Relaxed crystal structures

Ca3Ga4Al7 (C2/m), relaxed in r2SCAN:
{"group": "C2/m", "cell": {"a": 15.983, "b": 4.226, "c": 9.923, "beta": 125.48}, "sites": [["Ca", "2a", 0, 0, 0], ["Ca", "4i", 0.3133, 0, 0.3101], ["Ga", "4i", 0.1269, 0, 0.8445], ["Ga", "4i", 0.3426, 0, 0.7277], ["Al", "2c", 0, 0, 0.5], ["Al", "4i", 0.1564, 0, 0.4293], ["Al", "4i", 0.3257, 0, 0.9734], ["Al", "4i", 0.4938, 0, 0.7023]]}

GaAl3S6 (P1), relaxed in r2SCAN:
{"group": "P1", "cell": {"a": 6.496, "b": 6.499, "c": 7.05, "alpha": 116.88, "beta": 116.89, "gamma": 59.65}, "sites": [["Ga", "1a", 0.917, 0.083, 0], ["Al", "1a", 0.2293, 0.455, 0.0116], ["Al", "1a", 0.0502, 0.951, 0.4995], ["Al", "1a", 0.4209, 0.2635, 0.5124], ["S", "1a", 0.04, 0.2349, 0.3854], ["S", "1a", 0.3576, 0.5725, 0.3928], ["S", "1a", 0.6939, 0.9123, 0.377], ["S", "1a", 0.2009, 0.074, 0.8812], ["S", "1a", 0.5365, 0.3974, 0.8939], ["S", "1a", 0.8748, 0.7249, 0.8731]]}

GaAl3Se6 (P1), relaxed in r2SCAN:
{"group": "P1", "cell": {"a": 6.799, "b": 6.803, "c": 7.4, "alpha": 116.5, "beta": 116.48, "gamma": 59.67}, "sites": [["Ga", "1a", 0.917, 0.083, 0], ["Al", "1a", 0.2275, 0.4547, 0.0102], ["Al", "1a", 0.0473, 0.9539, 0.4994], ["Al", "1a", 0.4181, 0.264, 0.511], ["Se", "1a", 0.0267, 0.2493, 0.3861], ["Se", "1a", 0.3656, 0.5758, 0.3936], ["Se", "1a", 0.6904, 0.9056, 0.3707], ["Se", "1a", 0.2123, 0.0639, 0.8829], ["Se", "1a", 0.5379, 0.4071, 0.8946], ["Se", "1a", 0.8666, 0.7243, 0.8669]]}

GaAlS2 (C2/c), relaxed in r2SCAN:
{"group": "C2/c", "cell": {"a": 10.283, "b": 10.221, "c": 14.91, "beta": 97.62}, "sites": [["Ga", "8f", 0.4232, 0.2194, 0.1178], ["Ga", "8f", 0.2743, 0.1188, 0.62], ["Al", "8f", 0.396, 0.201, 0.8372], ["Al", "8f", 0.1411, 0.0502, 0.338], ["S", "4e", 0, 0.9229, 0.25], ["S", "4e", 0, 0.4345, 0.25], ["S", "8f", 0.2298, 0.4083, 0.0746], ["S", "8f", 0.2535, 0.1825, 0.2548], ["S", "8f", 0.4516, 0.3118, 0.5702]]}

GaAl3Se6 (P3), relaxed in r2SCAN:
{"group": "P3", "cell": {"a": 13.334, "c": 6.392}, "sites": [["Ga", "3d", 0.8407, 0.3387, 0], ["Al", "3d", 0.4985, 0.3383, 0.5007], ["Al", "3d", 0.5023, 0.6624, 0.0011], ["Al", "3d", 0.1594, 0.6615, 0.5003], ["Se", "3d", 0.8394, 0.3285, 0.386], ["Se", "3d", 0.4875, 0.3281, 0.8831], ["Se", "3d", 0.5099, 0.6716, 0.3832], ["Se", "3d", 0.1611, 0.6708, 0.8831], ["Se", "3d", 0.3276, -0.0012, 0.8763], ["Se", "3d", 0.6702, 0.0002, 0.3766]]}

GaAl3Se6 (P6), relaxed in r2SCAN:
{"group": "P6", "cell": {"a": 23.586, "c": 6.341}, "sites": [["Ga", "6d", 0.6637, 0.2348, 0], ["Al", "6d", 0.5712, 0.2352, 0.5003], ["Al", "6d", 0.5695, 0.0578, 0.0027], ["Al", "6d", 0.4887, 0.0582, 0.5022], ["Se", "6d", 0.6693, 0.2355, 0.3877], ["Se", "6d", 0.5653, 0.2349, 0.8846], ["Se", "6d", 0.5865, 0.0541, 0.3877], ["Se", "6d", 0.4681, 0.0545, 0.8876], ["Se", "6d", 0.6679, 0.1434, 0.8747], ["Se", "6d", 0.4766, 0.1441, 0.3757]]}

Ga3Al7Se15 (Cm), relaxed in r2SCAN:
{"group": "Cm", "cell": {"a": 24.426, "b": 29.018, "c": 6.353, "beta": 105.08}, "sites": [["Ga", "4b", 0.0462, 0.0637, 0.0462], ["Ga", "4b", 0.0504, 0.2002, 0.0499], ["Ga", "4b", 0.9029, 0.1347, 0.9026], ["Al", "4b", 0.9536, 0.0636, 0.4539], ["Al", "4b", 0.9493, 0.1999, 0.4492], ["Al", "4b", 0.0965, 0.1349, 0.5963], ["Al", "4b", 0.186, 0.2586, 0.188], ["Al", "4b", 0.8134, 0.2577, 0.3156], ["Al", "4b", 0.2262, 0.2015, 0.7283], ["Al", "4b", 0.7728, 0.2008, 0.7749], ["Se", "4b", 0.0516, 0.064, 0.4387], ["Se", "4b", 0.9479, 0.0632, 0.832], ["Se", "4b", 0.0472, 0.2037, 0.434], ["Se", "4b", 0.9519, 0.2041, 0.8356], ["Se", "4b", 0.0997, 0.131, 0.9833], ["Se", "4b", 0.9009, 0.1308, 0.2879], ["Se", "4b", 0.1792, 0.2731, 0.5659], ["Se", "4b", 0.8199, 0.2723, 0.707], ["Se", "4b", 0.2384, 0.1896, 0.1255], ["Se", "4b", 0.7607, 0.1887, 0.1475], ["Se", "4b", 0.0939, 0.2675, 0.9682], ["Se", "4b", 0.9053, 0.2665, 0.2809], ["Se", "4b", 0.1894, 0.1325, 0.5649], ["Se", "4b", 0.8094, 0.1315, 0.6838], ["Se", "2a", 0.0979, 0, 0.974], ["Se", "2a", 0.9037, 0, 0.2792]]}

Ga3Al7Se15 (Cc), relaxed in r2SCAN:
{"group": "Cc", "cell": {"a": 11.803, "b": 33.849, "c": 7.398, "beta": 120.94}, "sites": [["Ga", "4a", 0.0014, 0.0127, 0.0025], ["Al", "4a", 0.0012, 0.2131, 0], ["Ga", "4a", 0, 0.413, 0], ["Al", "4a", 0.001, 0.613, -0.0002], ["Al", "4a", 0.0014, 0.8132, -0.0002], ["Al", "4a", 0.341, 0.0191, 0.0115], ["Ga", "4a", 0.3419, 0.2196, 0.0119], ["Al", "4a", 0.3413, 0.4192, 0.0115], ["Al", "4a", 0.3415, 0.619, 0.0101], ["Al", "4a", 0.3429, 0.8191, 0.0123], ["Se", "4a", 0.1396, 0.0192, 0.3878], ["Se", "4a", 0.1385, 0.2179, 0.3841], ["Se", "4a", 0.1386, 0.4185, 0.3864], ["Se", "4a", 0.1381, 0.6184, 0.3832], ["Se", "4a", 0.1372, 0.8184, 0.3834], ["Se", "4a", 0.472, 0.0168, 0.395], ["Se", "4a", 0.4743, 0.2171, 0.398], ["Se", "4a", 0.4725, 0.417, 0.3946], ["Se", "4a", 0.471, 0.6172, 0.394], ["Se", "4a", 0.4737, 0.8173, 0.3952], ["Se", "4a", 0.7964, 0.0178, 0.3687], ["Se", "4a", 0.7974, 0.2173, 0.3662], ["Se", "4a", 0.7984, 0.4178, 0.3708], ["Se", "4a", 0.796, 0.618, 0.3673], ["Se", "4a", 0.7988, 0.8179, 0.3698]]}

Ga3Al7Se15 (Cc), relaxed in r2SCAN:
{"group": "Cc", "cell": {"a": 33.614, "b": 11.824, "c": 6.689, "beta": 108.57}, "sites": [["Ga", "4a", 0, 0.4156, 0], ["Al", "4a", 0.2002, 0.4152, -0.0007], ["Ga", "4a", 0.4001, 0.4152, 0.0013], ["Al", "4a", 0.6003, 0.4152, -0.0007], ["Al", "4a", 0.8006, 0.4151, 0], ["Al", "4a", 0.0067, 0.7516, 0.002], ["Ga", "4a", 0.2068, 0.7523, 0.0012], ["Al", "4a", 0.407, 0.7513, 0.004], ["Al", "4a", 0.6064, 0.7516, 0.002], ["Al", "4a", 0.8064, 0.7522, 0.0034], ["Se", "4a", 0.0278, 0.0871, 0.3649], ["Se", "4a", 0.2279, 0.0853, 0.3625], ["Se", "4a", 0.4269, 0.0862, 0.3649], ["Se", "4a", 0.6277, 0.0871, 0.3661], ["Se", "4a", 0.827, 0.0862, 0.3651], ["Se", "4a", 0.0322, 0.4205, 0.3848], ["Se", "4a", 0.2318, 0.4224, 0.3817], ["Se", "4a", 0.4323, 0.4207, 0.3861], ["Se", "4a", 0.6313, 0.4211, 0.382], ["Se", "4a", 0.8312, 0.4205, 0.3828], ["Se", "4a", 0.0296, 0.7539, 0.3856], ["Se", "4a", 0.2297, 0.7534, 0.3889], ["Se", "4a", 0.4299, 0.7542, 0.3871], ["Se", "4a", 0.6293, 0.7529, 0.3861], ["Se", "4a", 0.83, 0.7523, 0.3873]]}

Ga3Al7Se15 (Cc), relaxed in r2SCAN:
{"group": "Cc", "cell": {"a": 34.165, "b": 11.654, "c": 6.834, "beta": 111.36}, "sites": [["Ga", "4a", 0, 0.4092, 0], ["Al", "4a", 0.1993, 0.4103, 0.0007], ["Ga", "4a", 0.3999, 0.4089, 0.0006], ["Al", "4a", 0.5996, 0.4104, 0.0012], ["Al", "4a", 0.7994, 0.4096, 0.0014], ["Al", "4a", -0.0008, 0.0896, 0.0007], ["Ga", "4a", 0.1999, 0.0907, 0.0004], ["Al", "4a", 0.3994, 0.0891, 0.0014], ["Al", "4a", 0.5994, 0.0905, 0.0014], ["Al", "4a", 0.7997, 0.0897, 0.001], ["Se", "4a", 0.023, 0.0847, 0.3829], ["Se", "4a", 0.223, 0.0879, 0.3864], ["Se", "4a", 0.4227, 0.086, 0.3833], ["Se", "4a", 0.6229, 0.0848, 0.384], ["Se", "4a", 0.8226, 0.086, 0.383], ["Se", "4a", 0.023, 0.4122, 0.386], ["Se", "4a", 0.223, 0.4153, 0.3828], ["Se", "4a", 0.4229, 0.4122, 0.3867], ["Se", "4a", 0.6226, 0.4141, 0.3833], ["Se", "4a", 0.8229, 0.4153, 0.3839], ["Se", "4a", 0.0242, 0.752, 0.3764], ["Se", "4a", 0.2242, 0.7482, 0.3766], ["Se", "4a", 0.4243, 0.7522, 0.3775], ["Se", "4a", 0.6238, 0.7499, 0.3791], ["Se", "4a", 0.8238, 0.75, 0.3791]]}

Ga2Al4S9 (Cmc21), relaxed in r2SCAN:
{"group": "Cmc2_1", "cell": {"a": 22.001, "b": 12.722, "c": 6.067}, "sites": [["Ga", "8b", 0.3313, 0.1725, 0], ["Al", "8b", 0.0797, 0.4164, -0.0006], ["Al", "8b", 0.2519, 0.4114, -0.0008], ["S", "8b", 0.335, 0.1705, 0.3835], ["S", "8b", 0.0824, 0.4133, 0.3783], ["S", "8b", 0.2535, 0.4186, 0.3777], ["S", "4a", 0, 0.3329, 0.8744], ["S", "8b", 0.1657, 0.835, 0.8744]]}

Ga2Al4S9 (Cc), relaxed in r2SCAN:
{"group": "Cc", "cell": {"a": 11.277, "b": 19.404, "c": 7.045, "beta": 121.4}, "sites": [["Ga", "4a", 0, 0.0223, 0], ["Al", "4a", -0.001, 0.3555, -0.0057], ["Al", "4a", -0.0017, 0.6891, -0.0066], ["Al", "4a", 0.3405, 0.0322, 0.0086], ["Ga", "4a", 0.3409, 0.3662, 0.0084], ["Al", "4a", 0.3411, 0.6987, 0.0075], ["S", "4a", 0.1377, 0.0279, 0.3843], ["S", "4a", 0.1351, 0.3591, 0.3768], ["S", "4a", 0.1338, 0.6932, 0.3759], ["S", "4a", 0.4638, 0.03, 0.3902], ["S", "4a", 0.4679, 0.3622, 0.3929], ["S", "4a", 0.4659, 0.6966, 0.3888], ["S", "4a", 0.7978, 0.0294, 0.3656], ["S", "4a", 0.8011, 0.364, 0.3716], ["S", "4a", 0.8017, 0.6974, 0.3712]]}

Ga2Al4S9 (Cmc21), relaxed in r2SCAN:
{"group": "Cmc2_1", "cell": {"a": 10.81, "b": 19.114, "c": 5.886}, "sites": [["Al", "4a", 0, 0.3276, 0.235], ["Al", "8b", 0.3336, 0.3277, 0.2333], ["Al", "4a", 0, 0.8776, 0.6678], ["Ga", "8b", 0.1669, 0.3783, 0.6737], ["S", "4a", 0, 0.2263, -0.0284], ["S", "8b", 0.333, 0.2263, -0.0288], ["S", "4a", 0, 0.8831, 0.0433], ["S", "8b", 0.1665, 0.3846, 0.0502], ["S", "4a", 0, 0.4272, 0.5027], ["S", "8b", 0.3343, 0.4271, 0.5038]]}
